Relaxed surfaces of V5Pd25Te8 (I4/m)

Miller indices refer to the conventional cell with roughly a = 8.7 Å, c = 19.0 Å. A slab's termination, or an adsorbate's site, needn't be the most stable one. Unless it was free, the lattice is the bulk crystal's, which may come from another functional.

A (110) slab (50 Pd, 16 Te and 10 V atoms), relaxed in PBEsol:
76
Lattice="11.3196 0 0 4.6832 10.3054 0 0 0 26.8174" pbc="T T F"
Pd 7.198 6.394 6.942
Pd 10.464 3.511 7.22
Te 8.181 8.853 7.331
Te 8.354 1.748 7.374
Te 4.564 6.507 7.367
Pd 5.573 8.95 7.829
V 8.46 4.465 8.131
Pd 1.166 1.274 8.51
Pd 14.408 9.882 8.476
Te 12.71 3.899 8.576
Pd 6.014 4.678 8.61
Pd 9.248 6.796 8.591
V 6.725 7.141 9.337
Pd 10.063 2.046 9.375
Pd 7.467 2.667 9.729
Pd 10.51 4.708 9.731
Pd 4.148 7.699 9.701
Pd 7.324 9.688 9.697
V 4.701 10.3 10.282
Pd 7.988 5.186 10.444
Pd 8.704 0.51 10.931
Pd 12.041 2.669 10.919
Pd 5.458 5.664 11.034
Pd 8.621 7.673 11.036
Te 2.949 6.208 11.488
Te 9.176 10.183 11.475
V 9.342 3.084 11.575
Pd 6.014 8.288 11.65
Pd 1.994 0.527 12.126
Pd 14.755 8.756 12.116
Pd 6.82 3.639 12.197
Pd 9.874 5.618 12.231
Pd 10.722 1.041 12.643
V 7.373 6.163 12.841
Te 12.292 9.371 12.805
Te 2.461 3.022 12.873
Pd 8.151 1.595 13.401
Pd 11.218 3.579 13.413
Pd 4.734 6.701 13.407
Pd 7.999 8.779 13.407
Te 5.589 2.152 13.941
Te 11.761 6.109 14.009
V 5.36 9.317 13.973
Pd 8.647 4.133 14.171
Pd 1.23 1.536 14.617
Pd 14.178 9.861 14.583
Pd 6.055 4.648 14.687
Pd 9.298 6.724 14.698
V 10.028 2.09 15.239
Pd 6.719 7.192 15.164
Te 3.557 5.297 15.339
Te 9.784 9.272 15.326
Pd 4.112 7.807 15.778
Pd 7.275 9.815 15.78
Pd 7.328 2.505 15.895
Pd 10.665 4.665 15.883
Pd 4.745 10.293 16.37
V 8.032 5.18 16.532
Pd 8.859 0.466 17.083
Pd 11.902 2.507 17.085
Pd 5.409 5.792 17.117
Pd 8.585 7.781 17.113
Pd 9.306 3.128 17.439
V 6.008 8.338 17.477
Pd 2.035 0.496 18.204
Te 6.659 1.275 18.238
Pd 14.804 8.684 18.223
Pd 6.883 3.9 18.304
Pd 9.644 5.598 18.338
V 10.909 0.709 18.683
Pd 7.16 6.53 18.985
Te 11.015 3.427 19.44
Te 8.169 8.973 19.447
Te 4.552 6.627 19.483
Pd 8.905 1.664 19.594
Pd 5.535 9.085 19.872

A (110) slab (50 Pd, 16 Te and 10 V atoms, net moment 1.7 μB), relaxed in PBEsol with the first 28 atoms held:
76
Lattice="11.3196 0 0 4.6832 10.3054 0 0 0 26.6769" pbc="T T F"
Pd 8.734 0.531 11.468
Pd 11.907 2.574 11.468
Pd 5.488 5.69 11.459
Pd 8.552 7.663 11.459
Te 2.988 6.171 12.05
Te 9.149 10.138 12.05
V 9.31 3.12 12.058
Pd 5.976 8.298 12.083
Pd 1.921 0.502 12.697
Pd 6.799 3.654 12.663
Pd 9.863 5.627 12.663
Pd 14.751 8.764 12.697
Pd 10.652 1.037 13.238
V 7.347 6.168 13.268
Te 2.432 2.992 13.409
Te 12.272 9.33 13.409
Pd 8.11 1.578 13.915
Pd 11.211 3.575 13.915
Pd 4.792 6.73 13.915
Pd 7.893 8.727 13.915
Te 5.57 2.16 14.421
Te 11.732 6.128 14.421
Pd 8.669 4.116 14.591
V 5.337 9.29 14.561
Pd 6.081 4.65 15.132
Pd 9.253 6.694 15.132
Pd 1.203 1.499 15.167
Pd 14.141 9.831 15.167
Te 6.663 3.958 6.753
Te 9.643 5.876 6.753
Pd 5.544 6.491 7.453
Pd 7.799 7.943 7.453
Te 2.9 0.191 7.63
Te 14.629 7.744 7.63
Pd 8.035 1.906 7.773
Pd 10.943 3.779 7.773
Pd 5.431 9.144 8.337
V 8.601 4.221 8.567
Pd 1.104 1.477 8.985
Pd 14.201 9.912 8.985
Pd 6.082 4.618 9.153
Pd 9.282 6.678 9.153
Te 7.023 0.164 9.449
Te 12.948 3.98 9.449
Pd 9.944 2.136 9.685
V 6.716 7.149 9.676
Pd 4.114 7.695 10.168
Pd 7.295 9.743 10.168
Pd 7.366 2.597 10.323
Pd 10.591 4.674 10.323
V 4.695 10.287 10.825
Pd 8.023 5.119 10.895
Pd 6.682 7.201 15.646
V 10 2.05 15.785
Te 3.585 5.271 15.911
Te 9.721 9.223 15.911
Pd 4.032 7.776 16.37
Pd 7.255 9.852 16.37
Pd 7.431 2.602 16.473
Pd 10.56 4.617 16.473
V 7.986 5.177 16.855
Pd 4.701 10.277 16.89
Pd 8.802 0.362 17.616
Pd 12.031 2.442 17.616
Pd 5.455 5.817 17.645
Pd 8.45 7.746 17.645
V 6.019 8.23 17.855
Pd 9.422 2.947 18.358
Pd 7.03 4.211 18.925
Pd 9.26 5.647 18.925
Pd 1.681 0.047 18.993
Te 7.062 1.645 18.986
Te 11.583 4.557 18.986
Pd 15.265 8.794 18.993
V 10.696 0.969 19.073
Pd 6.873 6.904 19.596
